Relaxed surfaces of CdSbS2Br (C2/m)

Miller indices refer to the conventional cell with roughly a = 12.9 Å, b = 3.9 Å, c = 9.7 Å, beta = 91.1°. A slab's termination, or an adsorbate's site, needn't be the most stable one. Unless it was free, the lattice is the bulk crystal's, which may come from another functional.

A (001) slab (4 Br, 4 Cd, 8 S and 4 Sb atoms), relaxed in r2SCAN+rVV10 with the first 9 atoms held:
20
Lattice="3.9313 0 0 -1.9657 6.4552 0 0 0 31.9284" pbc="T T F"
S 1.966 5.309 11.849
Br 1.966 1.651 13.626
Cd 1.966 6.327 14.351
Br 0 4.548 15.076
S 0 0.89 16.853
Sb 1.966 2.557 17.366
S 0 4.329 18.693
Cd 1.966 6.198 19.182
S 1.966 1.612 19.672
S -0.001 1.072 7.122
Sb 1.964 2.664 7.73
S 0 4.566 9.03
Cd 1.965 6.4 9.468
S 1.965 1.822 10.032
Sb 0.001 3.648 11.341
Sb 0.006 3.38 20.999
S 1.967 5.056 21.507
Br 1.965 1.54 23.378
Cd 1.967 6.142 23.947
Br 0.004 4.695 25.026

A (101) slab (6 Br, 6 Cd, 12 S and 6 Sb atoms), relaxed in r2SCAN+rVV10:
30
Lattice="3.9313 0 0 0 16.3326 0 0 0 25.0193" pbc="T T F"
S 0 9.944 7.14
S 1.966 13.731 7.285
Br 1.966 1.355 8.1
Cd 1.966 11.34 8.195
Br 1.966 4.974 8.683
Sb 0 8.13 8.717
Sb 0 14.589 8.765
Cd 0 3.081 8.907
S 1.966 9.151 10.019
S 0 12.44 10
S 1.966 15.204 10.987
S 0 2.409 11.418
Br 0 6.335 11.866
Sb 1.966 12.991 12.073
Cd 0 0 12.51
Cd 1.966 8.166 12.51
Sb 1.966 3.342 12.947
Br 0 9.998 13.153
S 0 13.923 13.602
S 1.966 1.129 14.033
S 0 3.893 15.019
S 1.966 7.181 15.001
Cd 0 13.251 16.112
Sb 0 1.744 16.254
Sb 0 8.202 16.302
Br 1.966 11.358 16.337
Cd 1.966 4.992 16.825
Br 1.966 14.978 16.919
S 1.966 2.601 17.734
S 0 6.389 17.88

A (110) slab (6 Br, 6 Cd, 12 S and 6 Sb atoms), relaxed in r2SCAN+rVV10:
30
Lattice="6.7479 0 0 -0.246 9.6631 0 0 0 24.6369" pbc="T T F"
S 2.304 0.5 7.118
Br 2.098 4.079 7.144
S 5.588 2.224 7.753
Sb 2.947 7.961 7.832
Cd 0.132 0.224 8.661
Cd -0.016 4.384 8.652
Sb 3.485 1.896 8.945
S 0.805 7.349 8.889
Br 4.522 5.507 9.714
S 4.131 9.186 9.663
S 1.168 0.463 11.083
Br 1.075 4.086 11.071
Sb 1.691 7.773 11.451
S 4.576 2.311 11.931
Cd 5.48 4.802 12.318
Cd 5.357 9.634 12.318
S 6.383 7.294 12.706
Sb 2.52 1.831 13.186
Br 3.137 5.519 13.566
S 3.044 9.142 13.554
Br 6.438 4.098 14.923
S 0.081 0.419 14.974
S 3.407 2.256 15.748
Sb 0.726 7.709 15.692
Cd 4.228 5.221 15.985
Cd 4.079 9.381 15.976
Sb 1.265 1.644 16.805
S 5.372 7.381 16.884
Br 2.113 5.526 17.493
S 1.908 9.105 17.519

A (201) slab (6 Br, 6 Cd, 12 S and 6 Sb atoms), relaxed in r2SCAN+rVV10 with the first 14 atoms held:
30
Lattice="3.9313 0 0 -1.9657 11.7654 0 0 0 30.4962" pbc="T T F"
Sb 1.966 11.179 12.163
Br 1.966 2.431 12.492
S 1.966 8.747 12.703
Cd 0 4.041 13.539
S 0 11.101 14.376
Br 1.966 5.651 14.587
Sb 0 8.669 14.915
S 0 2.568 15.803
Cd 0 0 16.19
S 1.966 9.198 16.577
Sb 1.966 3.097 17.465
Br 0 6.114 17.793
S 1.966 0.664 18.005
Cd 1.966 7.724 18.841
Br 1.966 10.85 7.011
Cd 1.966 0.422 8.233
Br 0 2.231 8.921
S 1.966 7.4 9.047
Sb 1.966 5.124 9.796
S 0 10.757 10.474
Cd 0 8.197 10.622
S 0 5.582 11.384
S 0 2.976 19.733
Br 0 9.214 20.073
Sb 0 0.546 20.232
S 1.966 6.05 20.973
Cd 1.965 3.37 21.721
S 1.965 0.837 21.928
Sb 0 6.468 22.554
S 0 4.234 23.332

A (001) slab (6 Br, 6 Cd, 12 S and 6 Sb atoms), relaxed in r2SCAN+rVV10 with the first 12 atoms held:
30
Lattice="3.9313 0 0 -1.9657 6.4552 0 0 0 41.5912" pbc="T T F"
Br 0 4.548 15.076
S 0 0.89 16.853
Sb 1.966 2.557 17.366
S 0 4.329 18.693
Cd 1.966 6.198 19.182
S 1.966 1.612 19.672
Sb 0 3.384 20.999
S 1.966 5.051 21.512
Br 1.966 1.393 23.289
Cd 1.966 6.07 24.014
Br 0 4.29 24.738
S 0 0.632 26.516
S -0.001 1.079 7.12
Sb 1.965 2.67 7.728
S 0 4.572 9.029
Cd 1.965 6.406 9.468
S 1.965 1.828 10.03
Sb 0.001 3.654 11.339
S 1.966 5.315 11.849
Br 1.966 1.651 13.625
Cd 1.966 6.326 14.35
Sb 1.965 2.301 27.032
S 0.002 4.068 28.356
Cd 1.967 5.939 28.84
S 1.966 1.356 29.339
Sb 0.006 3.121 30.663
S 1.968 4.798 31.166
Br 1.964 1.286 33.032
Cd 1.966 5.889 33.603
Br 0.002 4.436 34.68
